Relaxed structures from a DFT study of an uncharged 180° domain wall in an SnS-type monolayer of GeSe

They can include metastable forms, forms that only their symmetry keeps from distorting, and reference structures, such as a clean host or a free molecule. Many lattices were held, and may come from another functional.

A free-standing sheet (12 Ge and 12 Se atoms), relaxed in r2SCAN+rVV10:
24
Lattice="4.6158 0 0 0 22.634 0 0 0 17" pbc="T T F"
Se 0.21 0 7.118
Se 0.21 11.317 7.118
Ge 3.034 1.94 7.284
Ge 3.194 5.659 7.263
Ge 3.034 9.377 7.284
Ge 2.001 13.257 7.284
Ge 1.842 16.975 7.263
Ge 2.001 20.694 7.284
Se 0.286 3.768 7.36
Se 0.286 7.549 7.36
Se 0.134 15.085 7.36
Se 0.134 18.866 7.36
Ge 0.21 0 9.565
Ge 0.21 11.317 9.565
Se 2.533 1.819 9.718
Se 2.626 5.659 9.717
Se 2.533 9.498 9.718
Se 2.502 13.136 9.718
Se 2.409 16.975 9.717
Se 2.502 20.815 9.718
Ge 0.89 3.775 9.807
Ge 0.89 7.542 9.807
Ge 4.146 15.092 9.807
Ge 4.146 18.859 9.807

A free-standing sheet (12 Ge and 12 Se atoms), relaxed in r2SCAN+rVV10:
24
Lattice="4.6158 0 0 0 22.634 0 0 0 17" pbc="T T F"
Ge 2.806 1.886 7.207
Ge 2.806 5.659 7.207
Ge 2.806 9.431 7.207
Ge 2.806 13.203 7.207
Ge 2.806 16.975 7.207
Ge 2.806 20.748 7.207
Se 4.537 0 7.334
Se 4.537 3.772 7.334
Se 4.537 7.545 7.334
Se 4.537 11.317 7.334
Se 4.537 15.089 7.334
Se 4.537 18.862 7.334
Se 2.229 1.886 9.666
Se 2.229 5.659 9.666
Se 2.229 9.431 9.666
Se 2.229 13.203 9.666
Se 2.229 16.975 9.666
Se 2.229 20.748 9.666
Ge 0.498 0 9.793
Ge 0.498 3.772 9.793
Ge 0.498 7.545 9.793
Ge 0.498 11.317 9.793
Ge 0.498 15.089 9.793
Ge 0.498 18.862 9.793

A free-standing sheet (12 Ge and 12 Se atoms), relaxed in r2SCAN+rVV10:
24
Lattice="4.6158 0 0 0 22.634 0 0 0 17" pbc="T T F"
Ge 3.256 5.699 7.218
Se 0.44 11.237 7.179
Ge 1.779 17.016 7.218
Se 4.595 22.554 7.179
Se 0.372 3.793 7.285
Se 0.366 7.561 7.334
Ge 3.164 9.441 7.251
Se 0.048 15.11 7.285
Se 0.054 18.878 7.334
Ge 1.872 20.758 7.251
Ge 3.088 2.039 7.364
Ge 1.948 13.356 7.364
Ge 0.78 11.164 9.636
Ge 4.256 22.481 9.636
Ge 0.856 3.762 9.749
Se 2.673 5.642 9.666
Se 2.68 9.41 9.715
Ge 4.179 15.079 9.749
Se 2.362 16.959 9.666
Se 2.355 20.727 9.715
Se 2.748 1.966 9.821
Ge 0.949 7.504 9.782
Se 2.288 13.283 9.821
Ge 4.087 18.821 9.782

A free-standing sheet (20 Ge and 20 Se atoms), relaxed in r2SCAN+rVV10:
40
Lattice="4.6158 0 0 0 37.7233 0 0 0 17" pbc="T T F"
Se 0.21 0 7.109
Se 0.21 18.862 7.109
Ge 3.21 5.7 7.234
Ge 3.221 9.431 7.225
Ge 3.21 13.162 7.234
Ge 1.826 24.562 7.234
Ge 1.814 28.292 7.225
Ge 1.826 32.023 7.234
Ge 3.04 1.951 7.272
Se 0.287 3.791 7.35
Se 0.287 15.071 7.35
Ge 3.04 16.91 7.272
Ge 1.995 20.813 7.272
Se 0.133 22.653 7.35
Se 0.133 33.932 7.35
Ge 1.995 35.772 7.272
Se 0.34 7.56 7.351
Se 0.34 11.301 7.351
Se 0.079 26.422 7.351
Se 0.079 30.163 7.351
Ge 0.21 0 9.554
Ge 0.21 18.862 9.554
Se 2.534 1.83 9.705
Se 2.638 5.682 9.692
Se 2.647 9.431 9.688
Se 2.638 13.18 9.692
Se 2.534 17.031 9.705
Se 2.502 20.692 9.705
Se 2.397 24.543 9.692
Se 2.389 28.292 9.688
Se 2.397 32.042 9.692
Se 2.502 35.893 9.705
Ge 0.898 3.799 9.794
Ge 0.909 7.561 9.814
Ge 0.909 11.301 9.814
Ge 0.898 15.062 9.794
Ge 4.137 22.661 9.794
Ge 4.126 26.423 9.814
Ge 4.126 30.162 9.814
Ge 4.137 33.924 9.794

A free-standing sheet (20 Ge and 20 Se atoms), relaxed in r2SCAN+rVV10:
40
Lattice="4.6158 0 0 0 37.7233 0 0 0 17" pbc="T T F"
Ge 2.806 1.886 7.207
Ge 2.806 5.659 7.207
Ge 2.806 9.431 7.207
Ge 2.806 13.203 7.207
Ge 2.806 16.975 7.207
Ge 2.806 20.748 7.207
Ge 2.806 24.52 7.207
Ge 2.806 28.292 7.207
Ge 2.806 32.065 7.207
Ge 2.806 35.837 7.207
Se 4.537 0 7.334
Se 4.537 3.772 7.334
Se 4.537 7.545 7.334
Se 4.537 11.317 7.334
Se 4.537 15.089 7.334
Se 4.537 18.862 7.334
Se 4.537 22.634 7.334
Se 4.537 26.406 7.334
Se 4.537 30.179 7.334
Se 4.537 33.951 7.334
Se 2.229 1.886 9.666
Se 2.229 5.659 9.666
Se 2.229 9.431 9.666
Se 2.229 13.203 9.666
Se 2.229 16.975 9.666
Se 2.229 20.748 9.666
Se 2.229 24.52 9.666
Se 2.229 28.292 9.666
Se 2.229 32.065 9.666
Se 2.229 35.837 9.666
Ge 0.498 0 9.793
Ge 0.498 3.772 9.793
Ge 0.498 7.545 9.793
Ge 0.498 11.317 9.793
Ge 0.498 15.089 9.793
Ge 0.498 18.862 9.793
Ge 0.498 22.634 9.793
Ge 0.498 26.406 9.793
Ge 0.498 30.179 9.793
Ge 0.498 33.951 9.793

A free-standing sheet (20 Ge and 20 Se atoms), relaxed in r2SCAN+rVV10:
40
Lattice="4.6158 0 0 0 37.7233 0 0 0 17" pbc="T T F"
Ge 3.293 5.73 7.213
Ge 3.308 9.448 7.206
Ge 3.301 13.174 7.214
Ge 3.201 16.949 7.241
Se 0.461 18.765 7.173
Ge 1.742 24.591 7.213
Ge 1.728 28.31 7.206
Ge 1.735 32.036 7.214
Ge 1.834 35.811 7.241
Se 4.575 37.626 7.173
Se 0.4 3.814 7.296
Se 0.431 7.58 7.32
Se 0.429 11.311 7.331
Se 0.392 15.061 7.342
Se 0.02 22.676 7.296
Se 4.604 26.442 7.32
Se 4.606 30.173 7.331
Se 0.028 33.923 7.342
Ge 3.112 2.059 7.372
Ge 1.923 20.921 7.372
Ge 0.804 18.689 9.628
Ge 4.231 37.55 9.628
Se 2.7 5.687 9.658
Se 2.737 9.436 9.669
Se 2.739 13.167 9.68
Se 2.708 16.934 9.704
Se 2.336 24.548 9.658
Se 2.298 28.298 9.669
Se 2.297 32.029 9.68
Se 2.327 35.795 9.704
Se 2.769 1.983 9.827
Ge 0.893 3.798 9.759
Ge 0.993 7.573 9.786
Ge 1 11.3 9.794
Ge 0.985 15.018 9.787
Se 2.267 20.845 9.827
Ge 4.142 22.66 9.759
Ge 4.042 26.435 9.786
Ge 4.036 30.161 9.794
Ge 4.05 33.88 9.787

A free-standing sheet (12 Ge and 12 Se atoms), relaxed in PBEsol:
24
Lattice="4.0706 0 0 0 23.6598 0 0 0 17" pbc="T T F"
Se 0.063 0 7.179
Se 0.063 3.943 7.179
Se 0.063 7.887 7.179
Se 0.063 11.83 7.179
Se 0.063 15.773 7.179
Se 0.063 19.717 7.179
Ge 2.343 1.972 7.328
Ge 2.343 5.915 7.328
Ge 2.343 9.858 7.328
Ge 2.343 13.802 7.328
Ge 2.343 17.745 7.328
Ge 2.343 21.688 7.328
Ge 0.307 0 9.672
Ge 0.307 3.943 9.672
Ge 0.307 7.887 9.672
Ge 0.307 11.83 9.672
Ge 0.307 15.773 9.672
Ge 0.307 19.717 9.672
Se 2.098 1.972 9.821
Se 2.098 5.915 9.821
Se 2.098 9.858 9.821
Se 2.098 13.802 9.821
Se 2.098 17.745 9.821
Se 2.098 21.688 9.821

A free-standing sheet (12 Ge and 12 Se atoms), relaxed in PBEsol:
24
Lattice="4.0706 0 0 0 23.6598 0 0 0 17" pbc="T T F"
Se 0.185 0.001 7.163
Se 0.184 3.943 7.165
Se 0.186 7.886 7.164
Se 0.185 11.831 7.163
Se 0.186 15.773 7.165
Se 0.185 19.716 7.164
Ge 2.22 1.972 7.349
Ge 2.218 5.915 7.348
Ge 2.217 9.858 7.348
Ge 2.221 13.802 7.349
Ge 2.223 17.745 7.348
Ge 2.223 21.688 7.348
Ge 0.186 0 9.651
Ge 0.182 3.943 9.652
Ge 0.183 7.887 9.652
Ge 0.185 11.83 9.651
Ge 0.188 15.773 9.652
Ge 0.187 19.717 9.652
Se 2.22 1.971 9.837
Se 2.221 5.915 9.836
Se 2.22 9.859 9.835
Se 2.221 13.801 9.837
Se 2.22 17.745 9.836
Se 2.221 21.689 9.835

A free-standing sheet (20 Ge and 20 Se atoms), relaxed in PBEsol:
40
Lattice="4.0706 0 0 0 39.433 0 0 0 17" pbc="T T F"
Se 0.063 0 7.179
Se 0.063 3.943 7.179
Se 0.063 7.887 7.179
Se 0.063 11.83 7.179
Se 0.063 15.773 7.179
Se 0.063 19.717 7.179
Se 0.063 23.66 7.179
Se 0.063 27.603 7.179
Se 0.063 31.546 7.179
Se 0.063 35.49 7.179
Ge 2.343 1.972 7.328
Ge 2.343 5.915 7.328
Ge 2.343 9.858 7.328
Ge 2.343 13.802 7.328
Ge 2.343 17.745 7.328
Ge 2.343 21.688 7.328
Ge 2.343 25.631 7.328
Ge 2.343 29.575 7.328
Ge 2.343 33.518 7.328
Ge 2.343 37.461 7.328
Ge 0.308 0 9.672
Ge 0.308 3.943 9.672
Ge 0.308 7.887 9.672
Ge 0.308 11.83 9.672
Ge 0.308 15.773 9.672
Ge 0.308 19.717 9.672
Ge 0.308 23.66 9.672
Ge 0.308 27.603 9.672
Ge 0.308 31.546 9.672
Ge 0.308 35.49 9.672
Se 2.098 1.972 9.821
Se 2.098 5.915 9.821
Se 2.098 9.858 9.821
Se 2.098 13.802 9.821
Se 2.098 17.745 9.821
Se 2.098 21.688 9.821
Se 2.098 25.631 9.821
Se 2.098 29.575 9.821
Se 2.098 33.518 9.821
Se 2.098 37.461 9.821

A free-standing sheet (20 Ge and 20 Se atoms), relaxed in PBEsol:
40
Lattice="4.0706 0 0 0 39.433 0 0 0 17" pbc="T T F"
Se 0.178 0.003 7.161
Se 0.205 3.936 7.165
Se 0.23 7.882 7.173
Se 0.235 11.832 7.175
Se 0.22 15.78 7.17
Se 0.192 19.72 7.161
Se 0.165 23.653 7.165
Se 0.141 27.599 7.173
Se 0.135 31.548 7.175
Se 0.15 35.496 7.17
Ge 2.42 5.917 7.341
Ge 2.478 9.859 7.334
Ge 2.459 13.801 7.336
Ge 2.354 17.744 7.346
Ge 2.021 25.633 7.341
Ge 1.963 29.575 7.334
Ge 1.981 33.517 7.336
Ge 2.087 37.461 7.346
Ge 2.27 1.973 7.35
Ge 2.171 21.689 7.35
Ge 0.136 -0.001 9.65
Ge 0.234 19.715 9.65
Ge 0.319 3.944 9.654
Ge 0.424 7.887 9.664
Ge 0.442 11.829 9.666
Ge 0.385 15.771 9.659
Ge 0.052 23.661 9.654
Ge 4.017 27.604 9.664
Ge 3.998 31.546 9.666
Ge 4.056 35.488 9.659
Se 2.227 1.969 9.839
Se 2.255 5.908 9.83
Se 2.27 9.857 9.825
Se 2.265 13.806 9.827
Se 2.24 17.752 9.835
Se 2.214 21.685 9.839
Se 2.185 25.625 9.83
Se 2.17 29.573 9.825
Se 2.176 33.522 9.827
Se 2.2 37.469 9.835

A free-standing sheet (12 Ge and 12 Se atoms), relaxed in LDA:
24
Lattice="4.0258 0 0 0 23.4758 0 0 0 17" pbc="T T F"
Se 0.067 0 7.186
Se 0.067 3.913 7.186
Se 0.067 7.825 7.186
Se 0.067 11.738 7.186
Se 0.067 15.651 7.186
Se 0.067 19.563 7.186
Ge 2.311 1.956 7.33
Ge 2.311 5.869 7.33
Ge 2.311 9.782 7.33
Ge 2.311 13.694 7.33
Ge 2.311 17.607 7.33
Ge 2.311 21.519 7.33
Ge 0.299 0 9.67
Ge 0.299 3.913 9.67
Ge 0.299 7.825 9.67
Ge 0.299 11.738 9.67
Ge 0.299 15.651 9.67
Ge 0.299 19.563 9.67
Se 2.08 1.956 9.814
Se 2.08 5.869 9.814
Se 2.08 9.782 9.814
Se 2.08 13.694 9.814
Se 2.08 17.607 9.814
Se 2.08 21.519 9.814

A free-standing sheet (12 Ge and 12 Se atoms), relaxed in LDA:
24
Lattice="4.0258 0 0 0 23.4758 0 0 0 17" pbc="T T F"
Se 0.183 0 7.173
Se 0.183 3.912 7.174
Se 0.183 7.825 7.173
Se 0.183 11.738 7.173
Se 0.183 15.65 7.174
Se 0.183 19.563 7.173
Ge 2.196 1.956 7.349
Ge 2.195 5.869 7.349
Ge 2.194 9.781 7.348
Ge 2.196 13.694 7.349
Ge 2.197 17.607 7.349
Ge 2.198 21.519 7.348
Ge 0.183 0 9.651
Ge 0.181 3.913 9.652
Ge 0.182 7.825 9.651
Ge 0.183 11.738 9.651
Ge 0.185 15.651 9.652
Ge 0.184 19.563 9.651
Se 2.196 1.956 9.827
Se 2.196 5.869 9.827
Se 2.195 9.782 9.826
Se 2.196 13.694 9.827
Se 2.196 17.607 9.827
Se 2.196 21.52 9.826

A free-standing sheet (20 Ge and 20 Se atoms), relaxed in LDA:
40
Lattice="4.0258 0 0 0 39.1263 0 0 0 17" pbc="T T F"
Se 0.067 0 7.187
Se 0.067 3.913 7.187
Se 0.067 7.825 7.187
Se 0.067 11.738 7.187
Se 0.067 15.651 7.187
Se 0.067 19.563 7.187
Se 0.067 23.476 7.187
Se 0.067 27.388 7.187
Se 0.067 31.301 7.187
Se 0.067 35.214 7.187
Ge 2.312 1.956 7.331
Ge 2.312 5.869 7.331
Ge 2.312 9.782 7.331
Ge 2.312 13.694 7.331
Ge 2.312 17.607 7.331
Ge 2.312 21.519 7.331
Ge 2.312 25.432 7.331
Ge 2.312 29.345 7.331
Ge 2.312 33.257 7.331
Ge 2.312 37.17 7.331
Ge 0.299 0 9.669
Ge 0.299 3.913 9.669
Ge 0.299 7.825 9.669
Ge 0.299 11.738 9.669
Ge 0.299 15.651 9.669
Ge 0.299 19.563 9.669
Ge 0.299 23.476 9.669
Ge 0.299 27.388 9.669
Ge 0.299 31.301 9.669
Ge 0.299 35.214 9.669
Se 2.08 1.956 9.813
Se 2.08 5.869 9.813
Se 2.08 9.782 9.813
Se 2.08 13.694 9.813
Se 2.08 17.607 9.813
Se 2.08 21.519 9.813
Se 2.08 25.432 9.813
Se 2.08 29.345 9.813
Se 2.08 33.257 9.813
Se 2.08 37.17 9.813

A free-standing sheet (20 Ge and 20 Se atoms), relaxed in LDA:
40
Lattice="4.0258 0 0 0 39.1263 0 0 0 17" pbc="T T F"
Se 0.177 0.002 7.171
Se 0.201 3.907 7.175
Se 0.222 7.822 7.181
Se 0.227 11.739 7.182
Se 0.214 15.656 7.178
Se 0.189 19.566 7.171
Se 0.165 23.471 7.175
Se 0.144 27.385 7.181
Se 0.139 31.302 7.182
Se 0.152 35.219 7.178
Ge 2.369 5.871 7.343
Ge 2.422 9.782 7.338
Ge 2.405 13.693 7.339
Ge 2.311 17.606 7.347
Ge 2.023 25.434 7.343
Ge 1.969 29.345 7.338
Ge 1.986 33.256 7.339
Ge 2.081 37.169 7.347
Ge 2.237 1.957 7.35
Ge 2.155 21.52 7.35
Ge 0.142 -0.001 9.65
Ge 0.224 19.562 9.65
Ge 0.298 3.914 9.653
Ge 0.392 7.826 9.661
Ge 0.41 11.737 9.662
Ge 0.356 15.649 9.657
Ge 0.068 23.477 9.653
Ge 3.999 27.389 9.661
Ge 3.982 31.301 9.662
Ge 0.01 35.212 9.657
Se 2.202 1.954 9.829
Se 2.226 5.864 9.822
Se 2.24 9.78 9.818
Se 2.235 13.698 9.819
Se 2.214 17.612 9.825
Se 2.19 21.517 9.829
Se 2.165 25.427 9.822
Se 2.152 29.344 9.818
Se 2.157 33.261 9.819
Se 2.178 37.175 9.825
